Crystal record: At2Cl (C2)

This crystal was modelled from At2Br (C2; itself a constructed crystal) by replacing Br by Cl.

rVV10: plane-wave DFT (our DFT code), gave the structure
HSE06+D3(BJ): hybrid DFT (VASP), at the rVV10 geometry
HISS: hybrid DFT (our DFT code), at the rVV10 geometry
optB86b-vdW: plane-wave DFT (VASP), at the rVV10 geometry

Computing times, on virtual CPUs of a shared AMD EPYC server
Method | k-points | One run
rVV10 (our DFT code) | 7×7×2 | 1.9 min on 1 CPU
optB86b-vdW (VASP) | 7×7×2 | not given
HISS (our DFT code) | 4×4×1 | 83 s on 2 CPUs
HSE06+D3(BJ) (VASP) | 4×4×1 | not given
One run is the wall time to compute the 6-atom cell from scratch, at fixed geometry with those k-points, plus any analysis of its bands, orbitals and charges, which differs between methods.

Spin-orbit coupling splits the 6p bands of At by 2 eV or more, so the gaps, masses and densities of states of a method without it are rough. HISS is a doubly range-separated hybrid on PBE, with exact exchange only at middle range. The geometry comes from the rVV10 functional, which tends to make lattice constants too large, by up to about 3%.

Monoclinic, C2 (No. 5), with a = 7.389 Å, b = 4.767 Å, c = 13.683 Å, β = 98.3°
Cl 4c (0.168, 0.310, 0.3398)
At 2a (0, 0.078, 0), 2b (0, 0.338, 1/2), 4c (0.065, 0.674, 0.1772)

Band gap (eV): rVV10 gives 0.80, HSE06+D3(BJ) gives 1.57, HISS gives 1.88, optB86b-vdW gives 0.84
Formation energy (eV/atom): rVV10 gives −0.411
Volume per atom (Å³): rVV10 gives 39.74
Bulk modulus (GPa): rVV10 gives 15
Harmonic-mean electron mass (m_e): rVV10 gives 0.595, optB86b-vdW gives 0.644
Shear modulus (GPa): rVV10 gives 5
Highest TO phonon at Γ (cm⁻¹): rVV10 gives 234

In rVV10 the gap is indirect; the valence edge is mainly At p; the conduction edge is mainly At p. BEEF-vdW in the program VASP has no result, as it relaxes the parent to another structure. r2SCAN+D3(BJ) in our DFT code has no result, as it relaxes the crystal to another structure.

At 0 K, rVV10 finds no imaginary vibration at the zone centre.